Relaxed structures from a DFT study of SiClCH3 adsorbed on Si-terminated IrSi(011) (axes b < a < c)

They can include metastable forms and reference structures, such as a clean host or a free molecule. Learned potentials proposed many of the starting structures, and made any amorphous part.

A slab (CClH3Ir48Si49), relaxed in rev-vdW-DF2 with the first 48 atoms held:
102
Lattice="13.176 0 0 -5.5698 11.9409 0 0 0 25" pbc="T T F"
Si 6.923 2.416 6
Si -0.296 2.818 6
Si 2.237 5.401 6
Si 8.194 5.803 6
Si -2.449 8.386 6
Si 3.507 8.788 6
Si 6.04 11.371 6
Si -1.179 11.774 6
Ir 0.398 0.6 6.788
Ir 4.62 2.107 6.788
Ir 8.888 3.585 6.788
Ir -0.066 5.092 6.788
Ir 4.201 6.571 6.788
Ir 8.423 8.078 6.788
Ir -0.485 9.556 6.788
Ir 3.737 11.063 6.788
Ir 6.696 0.194 7.05
Ir 10.963 1.672 7.05
Ir 2.009 3.179 7.05
Ir 6.277 4.657 7.05
Ir -2.677 6.164 7.05
Ir 1.59 7.643 7.05
Ir 5.812 9.15 7.05
Ir -3.096 10.628 7.05
Si 2.703 0.961 7.837
Si 8.66 1.364 7.837
Si 11.193 3.947 7.837
Si 3.973 4.349 7.837
Si 6.506 6.932 7.837
Si -0.713 7.334 7.837
Si 1.82 9.917 7.837
Si 7.777 10.319 7.837
Si 12.434 0.724 8.916
Si 5.215 1.126 8.916
Si 7.747 3.709 8.916
Si 0.528 4.111 8.916
Si 3.061 6.694 8.916
Si 9.018 7.096 8.916
Si -1.625 9.68 8.916
Si 4.331 10.082 8.916
Ir 10.131 0.415 9.704
Ir 1.222 1.894 9.704
Ir 5.444 3.401 9.704
Ir 9.712 4.879 9.704
Ir 0.758 6.386 9.704
Ir 5.025 7.864 9.704
Ir -3.929 9.371 9.704
Ir 0.339 10.849 9.704
Ir 3.315 0.003 9.919
Ir 7.52 1.506 9.916
Ir -1.376 2.972 9.91
Ir 2.854 4.501 9.936
Ir 7.115 5.965 9.912
Ir -1.853 7.469 9.91
Ir 2.423 8.951 9.945
Ir 6.643 10.46 9.916
Si 9.509 2.654 10.744
Si -1.18 5.26 10.731
Si 4.815 5.649 10.748
Si 0.113 8.635 10.72
Si 2.623 11.244 10.74
Si -4.548 11.609 10.74
Si 3.502 2.278 10.765
Si 7.322 8.244 10.75
Si 0.129 2.141 11.879
Si 6.129 2.508 11.885
Si 8.595 5.135 11.882
Si 1.476 5.481 11.865
Si 3.942 8.112 11.866
Si -3.21 8.47 11.887
Si -0.756 11.102 11.881
Si 5.266 11.467 11.883
Ir 6.85 0.303 12.613
Ir 10.987 1.863 12.598
Ir 2.167 3.282 12.624
Ir 6.254 4.864 12.557
Ir -2.522 6.254 12.606
Ir 5.974 9.248 12.604
Ir -3.054 10.805 12.585
Ir 1.67 7.795 12.678
Ir 4.202 1.347 12.826
Ir 8.366 2.894 12.793
Ir -0.482 4.334 12.758
Ir 8.013 7.323 12.815
Ir -0.96 8.829 12.811
Ir 3.319 10.308 12.782
Ir 7.505 11.837 12.802
Ir 3.696 5.86 13.101
Si 9.11 0.648 13.404
Si 1.868 1.056 13.427
Si 10.352 4.048 13.414
Si 5.711 7.05 13.442
Si 8.239 9.608 13.414
Si 0.975 10.042 13.421
Si 4.417 3.611 13.475
Si -0.291 6.595 13.478
Si 2.45 7.006 14.719
Cl 0.584 6.181 15.714
H 3.985 8.576 15.805
C 3.143 7.966 16.167
H 2.376 8.627 16.597
H 3.506 7.285 16.951

A slab (CClH3Ir48Si49), relaxed in rev-vdW-DF2 with the first 48 atoms held:
102
Lattice="13.176 0 0 -5.5698 11.9409 0 0 0 25" pbc="T T F"
Si 6.923 2.416 6
Si -0.296 2.818 6
Si 2.237 5.401 6
Si 8.194 5.803 6
Si -2.449 8.386 6
Si 3.507 8.788 6
Si 6.04 11.371 6
Si -1.179 11.774 6
Ir 0.398 0.6 6.788
Ir 4.62 2.107 6.788
Ir 8.888 3.585 6.788
Ir -0.066 5.092 6.788
Ir 4.201 6.571 6.788
Ir 8.423 8.078 6.788
Ir -0.485 9.556 6.788
Ir 3.737 11.063 6.788
Ir 6.696 0.194 7.05
Ir 10.963 1.672 7.05
Ir 2.009 3.179 7.05
Ir 6.277 4.657 7.05
Ir -2.677 6.164 7.05
Ir 1.59 7.643 7.05
Ir 5.812 9.15 7.05
Ir -3.096 10.628 7.05
Si 2.703 0.961 7.837
Si 8.66 1.364 7.837
Si 11.193 3.947 7.837
Si 3.973 4.349 7.837
Si 6.506 6.932 7.837
Si -0.713 7.334 7.837
Si 1.82 9.917 7.837
Si 7.777 10.319 7.837
Si 12.434 0.724 8.916
Si 5.215 1.126 8.916
Si 7.747 3.709 8.916
Si 0.528 4.111 8.916
Si 3.061 6.694 8.916
Si 9.018 7.096 8.916
Si -1.625 9.68 8.916
Si 4.331 10.082 8.916
Ir 10.131 0.415 9.704
Ir 1.222 1.894 9.704
Ir 5.444 3.401 9.704
Ir 9.712 4.879 9.704
Ir 0.758 6.386 9.704
Ir 5.025 7.864 9.704
Ir -3.929 9.371 9.704
Ir 0.339 10.849 9.704
Ir 3.314 0.011 9.936
Ir 7.53 1.501 9.946
Ir -1.372 2.974 9.916
Ir 2.84 4.492 9.912
Ir 7.113 5.965 9.916
Ir -1.853 7.472 9.909
Ir 2.424 8.941 9.91
Ir 6.649 10.469 9.919
Si 3.525 2.274 10.748
Si 9.523 2.653 10.74
Si -1.173 5.262 10.745
Si 7.315 8.249 10.741
Si 0.138 8.617 10.731
Si 2.65 11.216 10.721
Si 4.818 5.642 10.751
Si -4.544 11.6 10.765
Si 0.124 2.137 11.885
Si 6.128 2.525 11.866
Si 8.608 5.142 11.883
Si 1.463 5.483 11.882
Si 3.905 8.135 11.887
Si -3.242 8.486 11.879
Si -0.783 11.119 11.865
Si 5.253 11.471 11.881
Ir 10.998 1.859 12.613
Ir 2.206 3.247 12.557
Ir 6.298 4.846 12.605
Ir -2.514 6.268 12.598
Ir 1.606 7.822 12.607
Ir 5.955 9.263 12.585
Ir -3.069 10.815 12.624
Ir 6.801 0.333 12.68
Ir 8.381 2.888 12.783
Ir -0.472 4.328 12.793
Ir 3.691 5.881 12.815
Ir 7.997 7.328 12.802
Ir -0.996 8.859 12.759
Ir 3.279 10.326 12.812
Ir 7.493 11.842 12.827
Ir 4.189 1.35 13.103
Si 9.131 0.651 13.422
Si 4.416 3.679 13.443
Si 10.354 4.053 13.405
Si -0.265 6.616 13.414
Si 5.667 7.052 13.414
Si 8.216 9.603 13.427
Si 1.847 1.053 13.475
Si 0.972 9.987 13.481
Si 5.753 0.703 14.719
Cl 0.232 10.599 15.713
H 6.511 2.754 15.818
C 6.318 1.731 16.176
H 7.24 1.317 16.61
H 5.541 1.762 16.954

A slab (CClH3Ir48Si49), relaxed in rev-vdW-DF2 with the first 48 atoms held:
102
Lattice="13.176 0 0 -5.5698 11.9409 0 0 0 25" pbc="T T F"
Si 6.923 2.416 6
Si -0.296 2.818 6
Si 2.237 5.401 6
Si 8.194 5.803 6
Si -2.449 8.386 6
Si 3.507 8.788 6
Si 6.04 11.371 6
Si -1.179 11.774 6
Ir 0.398 0.6 6.788
Ir 4.62 2.107 6.788
Ir 8.888 3.585 6.788
Ir -0.066 5.092 6.788
Ir 4.201 6.571 6.788
Ir 8.423 8.078 6.788
Ir -0.485 9.556 6.788
Ir 3.737 11.063 6.788
Ir 6.696 0.194 7.05
Ir 10.963 1.672 7.05
Ir 2.009 3.179 7.05
Ir 6.277 4.657 7.05
Ir -2.677 6.164 7.05
Ir 1.59 7.643 7.05
Ir 5.812 9.15 7.05
Ir -3.096 10.628 7.05
Si 2.703 0.961 7.837
Si 8.66 1.364 7.837
Si 11.193 3.947 7.837
Si 3.973 4.349 7.837
Si 6.506 6.932 7.837
Si -0.713 7.334 7.837
Si 1.82 9.917 7.837
Si 7.777 10.319 7.837
Si 12.434 0.724 8.916
Si 5.215 1.126 8.916
Si 7.747 3.709 8.916
Si 0.528 4.111 8.916
Si 3.061 6.694 8.916
Si 9.018 7.096 8.916
Si -1.625 9.68 8.916
Si 4.331 10.082 8.916
Ir 10.131 0.415 9.704
Ir 1.222 1.894 9.704
Ir 5.444 3.401 9.704
Ir 9.712 4.879 9.704
Ir 0.758 6.386 9.704
Ir 5.025 7.864 9.704
Ir -3.929 9.371 9.704
Ir 0.339 10.849 9.704
Ir 7.524 1.513 9.905
Ir -1.376 2.979 9.911
Ir 2.836 4.491 9.916
Ir 7.109 5.954 9.905
Ir -1.842 7.48 9.917
Ir -2.259 11.925 9.915
Ir 2.44 8.981 9.961
Ir 6.639 10.442 9.972
Si 3.511 2.273 10.738
Si 9.503 2.662 10.742
Si -1.175 5.263 10.739
Si 4.82 5.636 10.727
Si 7.337 8.224 10.72
Si 2.627 11.257 10.706
Si -4.538 11.607 10.746
Si 0.143 8.611 10.765
Si 0.111 2.139 11.879
Si 6.14 2.475 11.877
Si 8.599 5.144 11.879
Si 1.444 5.496 11.883
Si 3.916 8.12 11.872
Si -3.233 8.485 11.877
Si -0.773 11.08 11.882
Si 5.256 11.438 11.873
Ir 6.874 0.249 12.546
Ir 10.973 1.85 12.57
Ir 2.163 3.27 12.588
Ir 6.298 4.813 12.572
Ir -2.532 6.268 12.585
Ir 1.615 7.81 12.64
Ir -3.067 10.811 12.621
Ir 4.203 1.333 12.788
Ir 8.373 2.889 12.806
Ir -0.496 4.327 12.795
Ir 3.693 5.853 12.787
Ir 7.984 7.346 12.804
Ir -0.999 8.846 12.822
Ir 7.492 11.831 12.782
Ir 5.903 9.252 12.854
Ir 3.295 10.285 12.971
Si 9.089 0.677 13.395
Si 1.857 1.063 13.415
Si 4.417 3.611 13.408
Si 10.352 4.049 13.409
Si -0.275 6.602 13.427
Si 5.678 6.961 13.401
Si 8.252 9.607 13.442
Si 0.957 10.001 13.463
Si 4.698 9.753 14.804
H 3.599 7.675 15.583
Cl 5.46 11.329 15.974
C 4.084 8.527 16.082
H 4.918 8.171 16.707
H 3.35 9.023 16.736

A slab (CClH3Ir48Si49), relaxed in rev-vdW-DF2 with the first 48 atoms held:
102
Lattice="13.176 0 0 -5.5698 11.9409 0 0 0 25" pbc="T T F"
Si 6.923 2.416 6
Si -0.296 2.818 6
Si 2.237 5.401 6
Si 8.194 5.803 6
Si -2.449 8.386 6
Si 3.507 8.788 6
Si 6.04 11.371 6
Si -1.179 11.774 6
Ir 0.398 0.6 6.788
Ir 4.62 2.107 6.788
Ir 8.888 3.585 6.788
Ir -0.066 5.092 6.788
Ir 4.201 6.571 6.788
Ir 8.423 8.078 6.788
Ir -0.485 9.556 6.788
Ir 3.737 11.063 6.788
Ir 6.696 0.194 7.05
Ir 10.963 1.672 7.05
Ir 2.009 3.179 7.05
Ir 6.277 4.657 7.05
Ir -2.677 6.164 7.05
Ir 1.59 7.643 7.05
Ir 5.812 9.15 7.05
Ir -3.096 10.628 7.05
Si 2.703 0.961 7.837
Si 8.66 1.364 7.837
Si 11.193 3.947 7.837
Si 3.973 4.349 7.837
Si 6.506 6.932 7.837
Si -0.713 7.334 7.837
Si 1.82 9.917 7.837
Si 7.777 10.319 7.837
Si 12.434 0.724 8.916
Si 5.215 1.126 8.916
Si 7.747 3.709 8.916
Si 0.528 4.111 8.916
Si 3.061 6.694 8.916
Si 9.018 7.096 8.916
Si -1.625 9.68 8.916
Si 4.331 10.082 8.916
Ir 10.131 0.415 9.704
Ir 1.222 1.894 9.704
Ir 5.444 3.401 9.704
Ir 9.712 4.879 9.704
Ir 0.758 6.386 9.704
Ir 5.025 7.864 9.704
Ir -3.929 9.371 9.704
Ir 0.339 10.849 9.704
Ir 7.526 1.505 9.911
Ir -1.374 2.985 9.917
Ir 2.83 4.487 9.915
Ir 7.116 5.961 9.916
Ir 2.436 8.951 9.905
Ir 6.636 10.452 9.905
Ir -1.823 7.501 9.961
Ir -2.274 11.924 9.971
Si 3.505 2.287 10.746
Si 9.51 2.653 10.74
Si 4.821 5.636 10.739
Si 7.315 8.243 10.728
Si 0.161 8.632 10.706
Si 2.64 11.23 10.742
Si -4.58 11.619 10.72
Si -1.189 5.263 10.766
Si 0.126 2.152 11.878
Si 6.138 2.499 11.879
Si 8.616 5.126 11.883
Si 1.437 5.477 11.882
Si 3.894 8.105 11.878
Si -3.226 8.474 11.872
Si -0.786 11.093 11.873
Si 5.272 11.462 11.88
Ir 1.565 7.829 12.546
Ir 6.854 0.28 12.57
Ir 10.996 1.849 12.586
Ir 2.164 3.285 12.623
Ir 6.296 4.837 12.589
Ir -2.535 6.26 12.643
Ir 5.945 9.237 12.573
Ir 4.194 1.344 12.783
Ir 8.377 2.874 12.796
Ir -0.491 4.328 12.823
Ir 3.677 5.866 12.789
Ir 7.989 7.316 12.789
Ir 3.324 10.303 12.807
Ir 7.527 11.836 12.805
Ir -3.042 10.755 12.851
Ir -1.003 8.829 12.971
Si 9.109 0.647 13.41
Si 1.857 1.093 13.442
Si 4.424 3.626 13.415
Si 10.345 4.036 13.428
Si 5.651 7.023 13.408
Si 8.154 9.583 13.399
Si 1.017 10.018 13.395
Si -0.271 6.59 13.464
Si -2.079 9.879 14.803
H -3.489 8.002 15.591
Cl -0.976 11.246 15.965
C -2.921 8.804 16.086
H -2.156 8.352 16.736
H -3.594 9.407 16.716

A slab (CClH3Ir48Si49), relaxed in rev-vdW-DF2 with the first 48 atoms held:
102
Lattice="13.176 0 0 -5.5698 11.9409 0 0 0 25" pbc="T T F"
Si 6.923 2.416 6
Si -0.296 2.818 6
Si 2.237 5.401 6
Si 8.194 5.803 6
Si -2.449 8.386 6
Si 3.507 8.788 6
Si 6.04 11.371 6
Si -1.179 11.774 6
Ir 0.398 0.6 6.788
Ir 4.62 2.107 6.788
Ir 8.888 3.585 6.788
Ir -0.066 5.092 6.788
Ir 4.201 6.571 6.788
Ir 8.423 8.078 6.788
Ir -0.485 9.556 6.788
Ir 3.737 11.063 6.788
Ir 6.696 0.194 7.05
Ir 10.963 1.672 7.05
Ir 2.009 3.179 7.05
Ir 6.277 4.657 7.05
Ir -2.677 6.164 7.05
Ir 1.59 7.643 7.05
Ir 5.812 9.15 7.05
Ir -3.096 10.628 7.05
Si 2.703 0.961 7.837
Si 8.66 1.364 7.837
Si 11.193 3.947 7.837
Si 3.973 4.349 7.837
Si 6.506 6.932 7.837
Si -0.713 7.334 7.837
Si 1.82 9.917 7.837
Si 7.777 10.319 7.837
Si 12.434 0.724 8.916
Si 5.215 1.126 8.916
Si 7.747 3.709 8.916
Si 0.528 4.111 8.916
Si 3.061 6.694 8.916
Si 9.018 7.096 8.916
Si -1.625 9.68 8.916
Si 4.331 10.082 8.916
Ir 10.131 0.415 9.704
Ir 1.222 1.894 9.704
Ir 5.444 3.401 9.704
Ir 9.712 4.879 9.704
Ir 0.758 6.386 9.704
Ir 5.025 7.864 9.704
Ir -3.929 9.371 9.704
Ir 0.339 10.849 9.704
Ir 7.526 1.514 9.916
Ir -1.359 3.013 9.948
Ir 7.115 5.959 9.901
Ir -1.835 7.481 9.924
Ir 2.428 8.953 9.945
Ir 6.643 10.461 9.917
Ir -2.263 11.926 9.905
Ir 2.844 4.474 9.951
Si 3.531 2.258 10.738
Si 9.516 2.655 10.746
Si 4.816 5.639 10.748
Si 7.318 8.241 10.738
Si 2.627 11.243 10.744
Si -4.553 11.616 10.743
Si -1.176 5.269 10.777
Si 0.14 8.633 10.766
Si 1.489 5.504 11.743
Si 0.158 2.17 11.896
Si 6.116 2.527 11.904
Si 8.6 5.129 11.875
Si 3.901 8.082 11.917
Si -3.227 8.467 11.886
Si -0.765 11.127 11.878
Si 5.266 11.468 11.88
Ir 6.264 4.882 12.537
Ir 6.856 0.312 12.592
Ir 11.011 1.888 12.606
Ir -2.504 6.241 12.609
Ir 5.954 9.225 12.578
Ir -3.075 10.814 12.588
Ir 1.611 7.803 12.679
Ir 4.191 1.372 12.785
Ir 8.371 2.894 12.796
Ir 2.144 3.278 12.801
Ir 8.006 7.315 12.795
Ir -0.993 8.892 12.817
Ir 3.326 10.317 12.793
Ir 7.492 11.842 12.8
Ir -0.397 4.381 12.947
Ir 3.646 5.81 12.962
Si 9.116 0.661 13.404
Si 10.359 4.045 13.437
Si 8.214 9.599 13.397
Si 0.994 10.046 13.421
Si 1.868 1.034 13.466
Si -0.318 6.699 13.453
Si 5.66 7.02 13.456
Si 4.518 3.601 13.666
Si 1.682 5.099 14.273
Cl 4.88 3.393 15.728
C 1.557 5.204 16.142
H 0.673 4.65 16.488
H 1.483 6.253 16.462
H 2.466 4.757 16.57
